Relaxed structures from a DFT study of interstitial O at the (101) twin boundary in MnP-type NiSi

They can include metastable forms and reference structures, such as a clean host or a free molecule. Learned potentials proposed many of the starting structures, and made any amorphous part.

A slab (Ni112OSi112), relaxed in r2SCAN with the first 40 atoms held:
225
Lattice="6.6893 7.5588 0 -6.6893 7.5588 0 0 0 38.27" pbc="T T F"
Ni -0.835 4.032 16.086
Ni -0.835 11.591 16.086
Ni 2.51 3.987 16.232
Si -2.513 5.596 16.167
Si 0.843 5.596 16.166
Si 4.176 5.596 16.167
Ni 2.51 11.546 16.232
Si 0.843 13.155 16.166
Ni -5.717 7.916 16.297
Ni -2.641 7.917 16.297
Ni 0.972 7.916 16.297
Ni 4.048 7.916 16.297
Ni -2.233 2.606 17.647
Ni 0.563 2.605 17.648
Ni -2.233 10.165 17.647
Ni 0.563 10.163 17.648
Si -0.835 8.24 17.679
Si 5.854 8.24 17.679
Si -4.179 8.942 17.774
Si 2.51 8.942 17.774
Si -4.178 5.164 18.203
Si 2.511 5.164 18.203
Si -0.835 4.461 18.295
Ni -2.232 6.383 18.331
Ni 0.562 6.382 18.329
Ni 4.457 6.383 18.331
Si -0.835 12.02 18.295
Ni 0.562 13.941 18.329
Ni -2.638 4.144 19.686
Ni 0.971 4.143 19.681
Ni -2.638 11.704 19.686
Ni 0.971 11.702 19.681
Si 0.845 1.825 19.814
Ni -4.18 7.777 19.752
Ni 2.509 7.777 19.752
Si -2.514 9.383 19.81
Si 0.845 9.383 19.814
Si 4.175 9.383 19.81
Ni -0.833 7.823 19.89
Ni 5.856 7.823 19.89
Ni -0.836 3.483 6.493
Ni 2.509 3.48 6.497
Si -4.181 5.72 6.548
Si 2.511 5.721 6.549
Ni -5.85 7.279 6.548
Ni -2.513 7.28 6.549
Ni 0.842 7.279 6.548
Ni 4.18 7.279 6.549
Ni -0.836 11.04 6.493
Ni 2.509 11.039 6.496
Si -0.836 5.726 6.551
Si -0.835 13.282 6.55
Si -0.835 1.274 7.085
Si -4.182 8.832 7.094
Si -0.836 8.831 7.086
Si 2.51 8.832 7.094
Si -2.506 3.148 7.88
Si 0.835 3.147 7.88
Si -2.506 10.706 7.88
Si 0.835 10.706 7.88
Si -2.507 6.268 8.539
Si 0.837 6.268 8.538
Si 4.184 6.268 8.539
Si 0.836 13.826 8.539
Ni -0.835 4.717 8.748
Ni 2.51 4.717 8.748
Ni -0.835 12.274 8.749
Ni 2.509 12.275 8.748
Ni 0.831 0.974 8.788
Ni -2.503 8.533 8.788
Ni 0.832 8.533 8.788
Ni 4.188 8.533 8.788
Ni -4.18 6.922 10.15
Ni 2.51 6.922 10.15
Ni -2.508 3.211 10.178
Ni 0.835 3.211 10.178
Ni -0.835 6.919 10.156
Ni 5.854 6.919 10.156
Ni -2.508 10.769 10.178
Ni 0.836 10.769 10.178
Si -0.837 1.619 10.32
Si -4.182 9.183 10.303
Si -0.837 9.177 10.319
Si 2.509 9.183 10.303
Si -0.834 4.714 10.988
Si 2.511 4.719 10.983
Si -0.834 12.272 10.988
Si 2.511 12.278 10.983
Si -5.854 6.637 11.705
Si -2.505 6.638 11.704
Si 0.835 6.638 11.704
Si 4.184 6.638 11.705
Si 0.837 2.176 12.283
Si -2.505 9.734 12.283
Si 0.837 9.735 12.283
Si 4.184 9.734 12.283
Ni -4.18 8.157 12.445
Ni 2.51 8.157 12.445
Ni -0.833 8.155 12.487
Ni 5.856 8.155 12.488
Ni -2.512 4.43 12.55
Ni 0.845 4.431 12.551
Ni -2.512 11.989 12.55
Ni 0.845 11.99 12.551
Ni -0.836 2.787 13.848
Ni -0.836 10.346 13.848
Ni -4.18 10.383 13.854
Ni 2.509 10.383 13.854
Ni -5.858 6.643 13.975
Ni -2.504 6.643 13.975
Ni 0.832 6.643 13.975
Ni 4.186 6.643 13.975
Si -0.836 5.077 14.112
Si -0.836 12.636 14.112
Si -4.18 5.074 14.173
Si 2.51 5.074 14.173
Si -4.18 8.181 14.673
Si 2.51 8.181 14.674
Si -0.835 8.145 14.798
Si 5.854 8.145 14.798
Si 0.834 2.522 15.405
Si -2.506 10.081 15.405
Si 0.834 10.081 15.405
Si 4.183 10.08 15.405
Si -2.505 6.311 20.574
Si 0.836 6.307 20.569
Si 4.185 6.31 20.572
Si 0.832 13.866 20.57
Si -0.834 4.373 21.18
Si -0.833 11.931 21.179
Si 2.508 4.409 21.302
Si 2.509 11.968 21.304
Si -4.185 8.863 21.808
Si 2.517 8.862 21.809
Si -0.842 1.306 21.867
Si -0.829 8.865 21.866
Ni -2.504 2.871 22.017
Ni 0.828 2.87 22.004
Ni -2.503 10.427 22.002
Ni 0.837 10.429 22.005
Ni -4.186 6.612 22.124
Ni -0.83 6.576 22.129
Ni 2.51 6.612 22.123
Ni -0.836 14.136 22.129
Ni -5.862 8.218 23.438
Ni -2.512 8.214 23.424
Ni 0.861 8.219 23.438
Ni -0.826 4.377 23.494
Ni 2.51 4.379 23.53
Ni 4.177 8.221 23.451
Ni -0.832 11.937 23.489
Ni 2.505 11.937 23.536
Si -2.504 5.947 23.665
Si 0.842 5.965 23.695
Si 4.185 5.956 23.677
Si 0.833 13.524 23.696
Si -2.505 2.866 24.29
Si 0.827 2.86 24.271
Si -2.506 10.417 24.263
Si 0.844 10.42 24.272
Si -0.831 0.941 25.026
Si -4.189 8.498 24.978
Si -0.823 8.492 24.974
Si 2.508 8.506 25.031
Si -0.825 5.404 25.641
Si 2.506 5.417 25.646
Si -0.833 12.968 25.633
Si -4.191 5.411 25.655
Ni -2.507 6.99 25.745
Ni 2.503 3.152 25.831
Ni -5.858 6.991 25.834
Ni 0.839 6.992 25.834
Ni 4.182 7 25.782
Ni -0.83 10.708 25.825
Ni -0.829 3.151 25.856
Ni 2.504 10.713 25.861
Ni -2.504 4.725 27.194
Ni 0.859 4.792 27.224
Ni 4.185 4.783 27.185
Ni -4.185 8.459 27.23
Ni -0.827 8.46 27.231
Ni 0.816 12.351 27.224
Ni -0.806 0.932 27.306
Ni 2.483 8.492 27.305
Si 0.853 2.512 27.421
Si -2.506 10.075 27.366
Si 0.822 10.072 27.421
Si 4.183 10.046 27.477
Si -2.505 6.912 27.958
Si 4.183 6.97 28.019
Si -5.832 6.992 28.197
Si 0.818 6.992 28.196
Si -4.18 5.02 28.778
Si -0.833 5.019 28.778
Si 2.519 5.099 28.819
Si -0.843 12.657 28.82
Si -4.057 9.528 29.245
Si -0.956 9.529 29.245
Si -0.79 2.011 29.407
Si 2.464 9.569 29.407
Ni 0.932 3.495 29.478
Ni 0.744 11.054 29.477
Ni -2.508 11.199 29.543
Ni -2.508 3.505 29.6
Ni -3.907 7.248 29.658
Ni -1.106 7.249 29.659
Ni 2.719 7.264 29.712
Ni 5.646 7.264 29.711
Ni -0.473 5.099 30.948
Si 4.183 5.743 30.891
Ni 2.148 12.658 30.948
Ni 2.03 5.139 31.04
Ni -0.354 12.699 31.041
Si -5.745 7.083 31.053
Si 0.733 7.083 31.054
Si 4.183 9.021 31.168
Ni -4.629 9.158 31.278
Ni -0.383 9.158 31.277
Si -2.507 5.922 31.363
Ni -0.331 1.366 31.495
Ni 2.007 8.926 31.496
Si -2.506 8.47 31.615
Si 0.664 3.354 31.804
Si 1.01 10.914 31.805
O -2.505 7.086 32.567

A slab (Ni112OSi112), relaxed in r2SCAN with the first 40 atoms held:
225
Lattice="6.6893 7.5588 0 -6.6893 7.5588 0 0 0 38.27" pbc="T T F"
Ni -0.835 4.032 16.086
Ni -0.835 11.591 16.086
Ni 2.51 3.987 16.232
Si -2.513 5.596 16.167
Si 0.843 5.596 16.166
Si 4.176 5.596 16.167
Ni 2.51 11.546 16.232
Si 0.843 13.155 16.166
Ni -5.717 7.916 16.297
Ni -2.641 7.917 16.297
Ni 0.972 7.916 16.297
Ni 4.048 7.916 16.297
Ni -2.233 2.606 17.647
Ni 0.563 2.605 17.648
Ni -2.233 10.165 17.647
Ni 0.563 10.163 17.648
Si -0.835 8.24 17.679
Si 5.854 8.24 17.679
Si -4.179 8.942 17.774
Si 2.51 8.942 17.774
Si -4.178 5.164 18.203
Si 2.511 5.164 18.203
Si -0.835 4.461 18.295
Ni -2.232 6.383 18.331
Ni 0.562 6.382 18.329
Ni 4.457 6.383 18.331
Si -0.835 12.02 18.295
Ni 0.562 13.941 18.329
Ni -2.638 4.144 19.686
Ni 0.971 4.143 19.681
Ni -2.638 11.704 19.686
Ni 0.971 11.702 19.681
Si 0.845 1.825 19.814
Ni -4.18 7.777 19.752
Ni 2.509 7.777 19.752
Si -2.514 9.383 19.81
Si 0.845 9.383 19.814
Si 4.175 9.383 19.81
Ni -0.833 7.823 19.89
Ni 5.856 7.823 19.89
Ni -0.836 3.482 6.493
Ni 2.509 3.479 6.497
Si -4.18 5.72 6.549
Si 2.511 5.72 6.549
Ni -5.85 7.278 6.548
Ni -2.512 7.279 6.549
Ni 0.842 7.279 6.548
Ni 4.18 7.279 6.549
Ni -0.836 11.039 6.493
Ni 2.509 11.038 6.497
Si -0.836 5.725 6.551
Si -0.835 13.282 6.55
Si -0.835 1.273 7.085
Si -4.182 8.832 7.094
Si -0.836 8.831 7.086
Si 2.51 8.831 7.095
Si -2.506 3.147 7.88
Si 0.835 3.147 7.88
Si -2.506 10.706 7.88
Si 0.835 10.705 7.88
Si -2.507 6.267 8.539
Si 0.837 6.267 8.539
Si 4.184 6.267 8.539
Si 0.836 13.826 8.539
Ni -0.835 4.716 8.749
Ni 2.51 4.716 8.748
Ni -0.835 12.274 8.749
Ni 2.509 12.275 8.748
Ni 0.831 0.974 8.789
Ni -2.503 8.533 8.789
Ni 0.832 8.533 8.789
Ni 4.187 8.533 8.788
Ni -4.181 6.921 10.15
Ni 2.509 6.921 10.15
Ni -2.508 3.21 10.178
Ni 0.836 3.211 10.178
Ni -0.835 6.919 10.156
Ni 5.854 6.919 10.156
Ni -2.508 10.769 10.178
Ni 0.836 10.769 10.178
Si -0.837 1.618 10.32
Si -4.181 9.183 10.303
Si -0.837 9.177 10.319
Si 2.509 9.183 10.303
Si -0.834 4.713 10.988
Si 2.511 4.719 10.983
Si -0.834 12.272 10.988
Si 2.511 12.277 10.983
Si -5.854 6.637 11.705
Si -2.505 6.638 11.705
Si 0.835 6.637 11.704
Si 4.184 6.638 11.705
Si 0.837 2.176 12.283
Si -2.505 9.733 12.283
Si 0.837 9.734 12.283
Si 4.184 9.734 12.283
Ni -4.18 8.157 12.446
Ni 2.51 8.157 12.445
Ni -0.834 8.155 12.488
Ni 5.856 8.155 12.488
Ni -2.512 4.43 12.551
Ni 0.845 4.431 12.551
Ni -2.512 11.989 12.551
Ni 0.845 11.989 12.551
Ni -0.836 2.787 13.848
Ni -0.836 10.345 13.849
Ni -4.18 10.383 13.854
Ni 2.509 10.382 13.854
Ni -5.858 6.643 13.975
Ni -2.504 6.643 13.975
Ni 0.832 6.643 13.975
Ni 4.185 6.642 13.975
Si -0.836 5.077 14.112
Si -0.836 12.636 14.112
Si -4.18 5.074 14.173
Si 2.51 5.074 14.173
Si -4.18 8.181 14.673
Si 2.51 8.181 14.674
Si -0.835 8.145 14.798
Si 5.854 8.145 14.798
Si 0.834 2.522 15.405
Si -2.506 10.081 15.405
Si 0.834 10.081 15.406
Si 4.183 10.08 15.405
Si -2.507 6.311 20.572
Si 0.834 6.308 20.57
Si 4.187 6.31 20.573
Si 0.834 13.865 20.567
Si -0.834 4.374 21.178
Si -0.833 11.929 21.18
Si 2.508 4.411 21.303
Si 2.508 11.965 21.304
Si -4.181 8.863 21.808
Si 2.513 8.865 21.81
Si -0.833 1.305 21.867
Si -0.838 8.867 21.867
Ni -2.5 2.87 22.012
Ni 0.832 2.872 22.006
Ni -2.507 10.429 22.012
Ni 0.832 10.428 22.007
Ni -4.187 6.612 22.123
Ni -0.835 6.58 22.127
Ni 2.508 6.616 22.121
Ni -0.829 14.134 22.129
Ni -5.845 8.22 23.442
Ni -2.52 8.22 23.438
Ni 0.844 8.225 23.435
Ni 4.186 8.219 23.438
Ni -0.829 4.381 23.49
Ni 2.506 4.381 23.532
Ni -0.829 11.932 23.492
Ni 2.507 11.932 23.534
Si -2.508 5.953 23.662
Si 0.837 5.972 23.69
Si 4.187 5.952 23.663
Si 0.838 13.523 23.697
Si -2.497 2.865 24.28
Si 0.835 2.866 24.272
Si -2.513 10.424 24.281
Si 0.835 10.419 24.279
Si -0.822 0.948 25.011
Si -4.19 8.513 25.015
Si -0.833 8.499 24.996
Si 2.509 8.505 25
Si -4.193 5.407 25.647
Si -0.826 5.416 25.629
Si 2.499 5.424 25.643
Si -0.822 12.958 25.634
Ni -2.522 6.999 25.748
Ni 4.197 6.999 25.748
Ni -0.821 3.157 25.847
Ni -5.854 6.991 25.831
Ni 0.834 7.003 25.83
Ni -0.838 10.706 25.841
Ni 2.513 10.709 25.846
Ni 2.494 3.16 25.852
Ni -2.502 4.765 27.168
Ni 0.837 4.796 27.223
Ni 4.181 4.764 27.168
Ni 0.838 12.327 27.229
Ni -0.801 0.925 27.288
Ni -4.211 8.485 27.288
Ni -0.862 8.492 27.256
Ni 2.538 8.491 27.255
Si 0.838 10.041 27.42
Si 0.838 2.515 27.461
Si -2.555 10.085 27.465
Si 4.232 10.085 27.463
Si -2.52 6.94 27.963
Si 4.198 6.939 27.963
Si -5.851 6.968 28.174
Si 0.837 7.023 28.168
Si -4.166 5.018 28.793
Si -0.842 5.088 28.771
Si 2.518 5.089 28.77
Si -0.847 12.577 28.792
Si -0.952 9.575 29.301
Si 2.627 9.575 29.298
Si -0.866 1.973 29.432
Si -4.149 9.532 29.434
Ni 0.837 3.52 29.491
Ni 0.838 10.989 29.493
Ni -2.456 3.622 29.604
Ni -1.046 7.274 29.623
Ni 2.722 7.274 29.621
Ni -2.56 11.181 29.605
Ni -3.952 7.219 29.666
Ni 5.629 7.22 29.665
Si -5.851 6.875 30.915
Ni -0.418 5.201 30.96
Ni 2.1 5.201 30.961
Si 0.84 7.175 31.047
Ni -0.451 12.561 30.988
Ni 2.129 12.559 30.989
Si -2.513 5.843 31.231
Si 4.192 5.845 31.24
Ni -0.374 9.115 31.324
Ni 2.051 9.118 31.321
Si -2.465 8.28 31.396
Si 4.142 8.278 31.396
Ni -0.359 1.212 31.469
Ni -4.653 8.768 31.472
Si 0.846 3.586 31.76
Si 0.836 10.934 31.899
O 0.837 2.225 32.65

A slab (Ni112OSi112), relaxed in r2SCAN with the first 40 atoms held:
225
Lattice="6.6893 7.5588 0 -6.6893 7.5588 0 0 0 38.27" pbc="T T F"
Ni -0.835 4.032 16.086
Ni -0.835 11.591 16.086
Ni 2.51 3.987 16.232
Si -2.513 5.596 16.167
Si 0.843 5.596 16.166
Si 4.176 5.596 16.167
Ni 2.51 11.546 16.232
Si 0.843 13.155 16.166
Ni -5.717 7.916 16.297
Ni -2.641 7.917 16.297
Ni 0.972 7.916 16.297
Ni 4.048 7.916 16.297
Ni -2.233 2.606 17.647
Ni 0.563 2.605 17.648
Ni -2.233 10.165 17.647
Ni 0.563 10.163 17.648
Si -0.835 8.24 17.679
Si 5.854 8.24 17.679
Si -4.179 8.942 17.774
Si 2.51 8.942 17.774
Si -4.178 5.164 18.203
Si 2.511 5.164 18.203
Si -0.835 4.461 18.295
Ni -2.232 6.383 18.331
Ni 0.562 6.382 18.329
Ni 4.457 6.383 18.331
Si -0.835 12.02 18.295
Ni 0.562 13.941 18.329
Ni -2.638 4.144 19.686
Ni 0.971 4.143 19.681
Ni -2.638 11.704 19.686
Ni 0.971 11.702 19.681
Si 0.845 1.825 19.814
Ni -4.18 7.777 19.752
Ni 2.509 7.777 19.752
Si -2.514 9.383 19.81
Si 0.845 9.383 19.814
Si 4.175 9.383 19.81
Ni -0.833 7.823 19.89
Ni 5.856 7.823 19.89
O -0.837 9.38 5.613
Ni 2.449 3.431 6.496
Ni -0.836 3.521 6.482
Si -4.301 5.611 6.501
Si 2.63 5.61 6.5
Si -0.836 5.803 6.521
Ni -0.837 11.037 6.462
Ni 2.57 10.991 6.495
Ni -5.833 7.244 6.575
Ni -2.75 7.226 6.566
Ni 1.08 7.226 6.564
Ni 4.162 7.243 6.575
Si -0.836 13.282 6.609
Si -0.836 1.28 7.026
Si -0.835 8.482 6.957
Si -4.253 8.842 7.163
Si 2.584 8.843 7.16
Si -2.466 3.138 7.901
Si 0.794 3.138 7.9
Si -2.546 10.769 7.878
Si 0.875 10.77 7.876
Si 0.846 6.266 8.549
Si 4.173 6.245 8.579
Si -2.515 6.266 8.551
Si 0.845 13.804 8.578
Ni -0.834 4.744 8.744
Ni -2.423 8.574 8.706
Ni 0.754 8.574 8.706
Ni -0.835 12.232 8.738
Ni 0.772 0.955 8.803
Ni -4.158 4.703 8.767
Ni 2.487 4.702 8.766
Ni 4.245 8.514 8.804
Ni -0.835 6.928 10.141
Ni -2.503 3.208 10.188
Ni 0.831 3.207 10.188
Ni -4.17 6.923 10.15
Ni 2.499 6.923 10.15
Ni 5.854 6.894 10.161
Ni -2.52 10.755 10.167
Ni 0.847 10.755 10.166
Si -4.181 9.173 10.267
Si -0.836 9.189 10.336
Si 2.508 9.174 10.268
Si -0.837 1.609 10.362
Si -0.834 4.721 10.984
Si 2.507 4.711 10.997
Si -0.834 12.257 10.988
Si 2.514 12.27 10.997
Si -5.854 6.627 11.71
Si -2.501 6.639 11.707
Si 0.831 6.638 11.707
Si 4.183 6.628 11.71
Si 0.835 2.173 12.289
Si -2.511 9.731 12.277
Si 0.842 9.732 12.276
Si 4.186 9.732 12.289
Ni -4.183 8.155 12.439
Ni 2.513 8.155 12.439
Ni 5.856 8.148 12.502
Ni -0.834 8.156 12.484
Ni -2.507 4.433 12.553
Ni 0.84 4.433 12.554
Ni -2.511 11.984 12.555
Ni 0.843 11.984 12.556
Ni -0.836 10.344 13.847
Ni -4.18 10.382 13.85
Ni 2.508 10.382 13.85
Ni -0.836 2.788 13.854
Ni -5.86 6.645 13.981
Ni -2.504 6.643 13.975
Ni 0.831 6.643 13.976
Ni 4.188 6.644 13.98
Si -0.836 5.078 14.116
Si -0.836 12.634 14.112
Si -4.181 5.075 14.173
Si 2.511 5.075 14.174
Si -4.178 8.181 14.67
Si 2.508 8.18 14.67
Si -0.835 8.145 14.796
Si 5.854 8.149 14.807
Si 0.836 2.524 15.406
Si -2.505 10.08 15.404
Si 0.834 10.08 15.405
Si 4.181 10.082 15.406
Si -2.505 6.31 20.572
Si 0.834 6.307 20.57
Si 4.184 6.311 20.572
Si 0.834 13.866 20.57
Si -0.834 4.371 21.178
Si -0.834 11.93 21.178
Si 2.508 4.407 21.302
Si 2.508 11.966 21.302
Si -4.18 8.862 21.81
Si 2.51 8.862 21.81
Si -0.835 1.305 21.868
Si -0.835 8.863 21.868
Ni -2.504 2.868 22.01
Ni 0.832 2.869 22.004
Ni -2.504 10.427 22.009
Ni 0.832 10.428 22.004
Ni -4.183 6.611 22.124
Ni -0.834 6.576 22.128
Ni 2.506 6.612 22.124
Ni -0.833 14.135 22.129
Ni -5.845 8.216 23.443
Ni -2.513 8.214 23.438
Ni 0.844 8.216 23.443
Ni 4.177 8.214 23.438
Ni -0.828 4.374 23.489
Ni 2.505 4.375 23.531
Ni -0.828 11.933 23.489
Ni 2.505 11.934 23.531
Si -2.505 5.947 23.668
Si 4.184 5.948 23.668
Si 0.837 5.963 23.691
Si 0.837 13.522 23.692
Si -2.506 2.858 24.275
Si 0.835 2.858 24.274
Si -2.506 10.416 24.275
Si 0.835 10.417 24.274
Si -0.828 0.935 25.005
Si -4.185 8.5 25.01
Si -0.828 8.494 25.005
Si 2.504 8.5 25.01
Si -4.188 5.41 25.646
Si -0.829 5.402 25.632
Si 2.502 5.41 25.646
Si -0.829 12.961 25.632
Ni -0.836 3.147 25.838
Ni 2.509 3.151 25.844
Ni -5.855 6.984 25.838
Ni -2.507 6.991 25.758
Ni 0.835 6.984 25.838
Ni 4.182 6.991 25.758
Ni -0.836 10.706 25.838
Ni 2.509 10.709 25.844
Ni -2.505 4.736 27.177
Ni 4.185 4.736 27.177
Ni 0.837 4.79 27.214
Ni 0.837 12.348 27.214
Ni -4.193 8.468 27.277
Ni -0.82 8.468 27.275
Ni 2.496 8.468 27.277
Ni 5.869 8.468 27.275
Si 0.838 2.503 27.406
Si -2.507 10.052 27.443
Si 0.838 10.062 27.405
Si 4.182 10.052 27.443
Si -2.506 6.919 27.981
Si 4.184 6.919 27.981
Si -5.852 6.975 28.199
Si 0.838 6.975 28.199
Si -4.161 5.033 28.789
Si -0.852 5.033 28.791
Si 2.528 5.033 28.789
Si -0.852 12.591 28.791
Si -0.847 1.977 29.34
Si -4.17 9.535 29.348
Si -0.847 9.536 29.34
Si 2.52 9.534 29.348
Ni 0.838 3.499 29.449
Ni 0.838 11.058 29.449
Ni -2.508 3.538 29.617
Ni -2.508 11.097 29.617
Ni -3.929 7.226 29.693
Ni -1.084 7.227 29.693
Ni 2.761 7.226 29.693
Ni 5.605 7.227 29.693
Ni -0.411 5.065 30.995
Ni 2.091 5.067 30.993
Si -2.505 5.741 30.986
Si 4.184 5.741 30.986
Ni -0.411 12.624 30.995
Ni 2.091 12.626 30.993
Si -5.852 7.014 31.051
Si 0.838 7.014 31.051
Si -2.503 8.925 31.166
Si 4.187 8.921 31.165
Ni -0.337 1.401 31.414
Ni -4.666 8.951 31.427
Ni -0.337 8.96 31.415
Ni 2.023 8.951 31.427
Si 0.848 3.296 31.797
Si 0.848 10.855 31.797

A slab (Ni112OSi112), relaxed in r2SCAN with the first 40 atoms held:
225
Lattice="6.6893 7.5588 0 -6.6893 7.5588 0 0 0 38.27" pbc="T T F"
Ni -0.835 4.032 16.086
Ni -0.835 11.591 16.086
Ni 2.51 3.987 16.232
Si -2.513 5.596 16.167
Si 0.843 5.596 16.166
Si 4.176 5.596 16.167
Ni 2.51 11.546 16.232
Si 0.843 13.155 16.166
Ni -5.717 7.916 16.297
Ni -2.641 7.917 16.297
Ni 0.972 7.916 16.297
Ni 4.048 7.916 16.297
Ni -2.233 2.606 17.647
Ni 0.563 2.605 17.648
Ni -2.233 10.165 17.647
Ni 0.563 10.163 17.648
Si -0.835 8.24 17.679
Si 5.854 8.24 17.679
Si -4.179 8.942 17.774
Si 2.51 8.942 17.774
Si -4.178 5.164 18.203
Si 2.511 5.164 18.203
Si -0.835 4.461 18.295
Ni -2.232 6.383 18.331
Ni 0.562 6.382 18.329
Ni 4.457 6.383 18.331
Si -0.835 12.02 18.295
Ni 0.562 13.941 18.329
Ni -2.638 4.144 19.686
Ni 0.971 4.143 19.681
Ni -2.638 11.704 19.686
Ni 0.971 11.702 19.681
Si 0.845 1.825 19.814
Ni -4.18 7.777 19.752
Ni 2.509 7.777 19.752
Si -2.514 9.383 19.81
Si 0.845 9.383 19.814
Si 4.175 9.383 19.81
Ni -0.833 7.823 19.89
Ni 5.856 7.823 19.89
Ni -0.835 3.483 6.493
Ni 2.509 3.48 6.496
Si -4.181 5.72 6.548
Si 2.512 5.721 6.548
Ni -5.85 7.279 6.548
Ni -2.513 7.279 6.548
Ni 0.843 7.279 6.548
Ni 4.181 7.279 6.548
Ni -0.835 11.039 6.493
Ni 2.509 11.038 6.496
Si -0.835 13.281 6.55
Si -0.836 5.726 6.551
Si -0.835 1.274 7.084
Si -4.182 8.832 7.094
Si -0.836 8.83 7.086
Si 2.511 8.832 7.094
Si -2.506 3.148 7.88
Si 0.835 3.147 7.88
Si -2.506 10.706 7.88
Si 0.835 10.705 7.88
Si -2.507 6.267 8.539
Si 0.837 6.268 8.538
Si 4.184 6.267 8.539
Si 0.836 13.826 8.538
Ni -0.835 4.717 8.748
Ni 2.51 4.717 8.748
Ni -0.835 12.274 8.748
Ni 2.509 12.275 8.748
Ni 0.831 0.974 8.788
Ni -2.503 8.533 8.788
Ni 0.832 8.533 8.788
Ni 4.188 8.533 8.788
Ni -4.181 6.922 10.15
Ni 2.51 6.922 10.15
Ni -2.508 3.211 10.177
Ni 0.836 3.211 10.178
Ni -0.835 6.919 10.156
Ni 5.854 6.919 10.156
Ni -2.508 10.769 10.177
Ni 0.836 10.769 10.177
Si -0.837 1.619 10.32
Si -4.182 9.183 10.303
Si -0.837 9.177 10.319
Si 2.509 9.183 10.303
Si -0.834 4.713 10.988
Si 2.511 4.719 10.983
Si -0.834 12.272 10.988
Si 2.511 12.278 10.983
Si -5.854 6.637 11.705
Si -2.505 6.638 11.704
Si 0.835 6.638 11.704
Si 4.184 6.638 11.705
Si 0.837 2.176 12.283
Si -2.505 9.734 12.283
Si 0.837 9.734 12.283
Si 4.184 9.734 12.283
Ni -4.18 8.157 12.445
Ni 2.51 8.157 12.445
Ni -0.834 8.155 12.487
Ni 5.856 8.155 12.488
Ni -2.512 4.43 12.55
Ni 0.845 4.431 12.551
Ni -2.512 11.989 12.55
Ni 0.845 11.989 12.551
Ni -0.836 2.787 13.849
Ni -0.836 10.346 13.848
Ni -4.18 10.383 13.854
Ni 2.509 10.383 13.854
Ni -5.858 6.643 13.975
Ni -2.504 6.643 13.975
Ni 0.832 6.643 13.975
Ni 4.186 6.643 13.975
Si -0.836 5.077 14.112
Si -0.835 12.636 14.112
Si -4.18 5.074 14.173
Si 2.51 5.074 14.173
Si -4.18 8.181 14.673
Si 2.51 8.181 14.673
Si -0.835 8.145 14.798
Si 5.854 8.145 14.798
Si 0.835 2.522 15.406
Si -2.506 10.081 15.405
Si 0.834 10.081 15.405
Si 4.183 10.08 15.405
Si -2.505 6.31 20.57
Si 0.834 6.308 20.569
Si 4.185 6.311 20.573
Si 0.834 13.866 20.569
Si -0.834 4.372 21.177
Si -0.833 11.93 21.179
Si 2.508 4.409 21.303
Si 2.509 11.967 21.301
Si -4.18 8.863 21.81
Si 2.509 8.862 21.812
Si -0.833 1.304 21.869
Si -0.835 8.865 21.868
Ni -2.503 2.868 22.006
Ni 0.832 2.87 22.007
Ni -2.504 10.428 22.008
Ni 0.832 10.429 22.007
Ni -4.182 6.612 22.121
Ni -0.835 6.576 22.126
Ni 2.505 6.612 22.122
Ni -0.832 14.135 22.128
Ni -5.84 8.218 23.444
Ni -2.513 8.22 23.437
Ni 0.839 8.218 23.444
Ni 4.177 8.212 23.435
Ni -0.831 4.374 23.485
Ni 2.503 4.373 23.532
Ni -0.827 11.932 23.49
Ni 2.509 11.934 23.528
Si 4.184 5.948 23.668
Si -2.505 5.954 23.669
Si 0.833 5.963 23.686
Si 0.841 13.522 23.687
Si -2.505 2.853 24.271
Si 0.835 2.861 24.281
Si -2.506 10.42 24.276
Si 0.834 10.421 24.28
Si -4.18 8.504 25.021
Si -0.833 8.499 25.015
Si 2.506 8.495 25.011
Si 5.859 8.489 25.006
Si -4.175 5.409 25.641
Si -0.84 5.401 25.628
Si 2.498 5.408 25.645
Si -0.826 12.959 25.631
Ni -0.844 3.143 25.831
Ni -5.851 6.985 25.826
Ni -2.507 6.994 25.766
Ni 0.831 6.985 25.826
Ni 4.182 6.982 25.767
Ni -0.844 10.708 25.847
Ni 2.518 10.705 25.836
Ni 2.516 3.152 25.852
Ni -2.504 4.728 27.188
Ni 4.184 4.746 27.185
Ni 0.809 4.792 27.195
Ni 0.865 12.351 27.195
Ni -4.187 8.515 27.285
Ni -0.827 8.515 27.284
Ni 2.491 8.466 27.277
Ni 5.874 8.466 27.277
Si 0.826 2.513 27.405
Si 4.183 10.032 27.429
Si 0.848 10.072 27.404
Si -2.507 10.072 27.5
Si -2.506 6.938 27.985
Si 4.183 6.935 28.002
Si -5.866 6.978 28.157
Si 0.851 6.979 28.157
Si 2.5 5.042 28.752
Si -4.138 5.062 28.812
Si -0.874 5.063 28.813
Si -0.825 12.601 28.75
Si -0.831 1.95 29.401
Ni 0.795 3.547 29.415
Si 2.504 9.509 29.403
Si -0.818 9.581 29.448
Ni 0.88 11.105 29.413
Ni -2.508 3.484 29.521
Si -4.198 9.58 29.451
Ni -4.046 7.252 29.564
Ni -0.969 7.255 29.564
Ni -2.508 11.175 29.641
Ni 2.693 7.194 29.664
Ni 5.67 7.195 29.665
Si 4.181 5.802 30.938
Ni -0.57 4.951 31.041
Ni 2.089 5.018 30.976
Si -5.816 6.89 31.047
Si 0.799 6.889 31.045
Ni 2.238 12.513 31.038
Ni -0.416 12.576 30.974
Si -2.506 7.121 31.277
Si 4.183 9.4 31.293
Ni -0.324 1.273 31.479
Ni -4.455 8.686 31.53
Ni -0.557 8.69 31.527
Ni 2.002 8.827 31.482
Si -2.506 9.782 31.495
Si 0.952 3.102 31.642
Si 0.732 10.661 31.64
O -2.494 5.636 31.915
